Monoclinic Cs2Au6Se3S from first principles

Cs2Au6Se3S was derived from FrAu3Se2 (P-3m1; itself a constructed crystal) by replacing 25% of the Se by S in an ordered pattern, then replacing Fr by Cs.

Method
The geometry is from PBEsol (our DFT code, 480 eV cutoff) under symmetry constraints. Single-point runs followed with the hybrid HSE06 (VASP). Values from the machine-learned potential PET-MAD-S 1.6 follow a separate relaxation.

Computing times, on virtual CPUs of a shared AMD EPYC server
Method | k-points | One run
PBEsol (our DFT code) | 5×5×5 | 3.2 min on 1 CPU
r2SCAN (our DFT code) | 5×5×5 | 75 s on 2 CPUs
HSE06 (VASP) | 3×3×3 | not given
RS-DDH (VASP) | 3×3×3 | not given
PET-MAD-S 1.6 | n/a | under 1 s on 1 CPU
One run is the wall time to compute the 12-atom cell from scratch, at fixed geometry with those k-points, plus any analysis of its bands, orbitals and charges, which differs between methods. One run of RS-DDH (VASP) leaves out the run for its permittivity.

The formation energy's elemental references include the S8 molecule.

Properties
Band gap (eV): PBEsol gives 1.49, HSE06 gives 2.37
Formation energy (eV/atom): PBEsol gives −0.412, PET-MAD-S 1.6 gives −0.534
Volume per atom (Å³): PBEsol gives 29.39, PET-MAD-S 1.6 gives 30.41
Bulk modulus (GPa): PBEsol gives 13

In PBEsol the gap is indirect; the conduction edge is mainly Au p.

Stability
At 0 K, PBEsol finds a vibration that is very soft or unstable, though r2SCAN in our DFT code finds no imaginary vibration at the zone centre.

Structure
data_Cs2Au6Se3S
_symmetry_space_group_name_H-M 'Cm'
_symmetry_Int_Tables_number 8
_cell_length_a 15.151
_cell_length_b 6.138
_cell_length_c 10.61
_cell_angle_alpha 90
_cell_angle_beta 134.36
_cell_angle_gamma 90
loop_
_atom_site_label
_atom_site_fract_x
_atom_site_fract_y
_atom_site_fract_z
S1 0.1115 0 0.4442
Se1 0.5879 0 0.9216
Se2 0.9047 0 0.5676
Se3 0.4012 0 0.0711
Au1 0.7462 0 0.245
Au2 0.2499 0 0.7497
Au3 0.2519 0.2477 0.5003
Au4 0.2443 0.2493 0.9963
Cs1 0.0008 0 0.0085
Cs2 0.5056 0 0.4992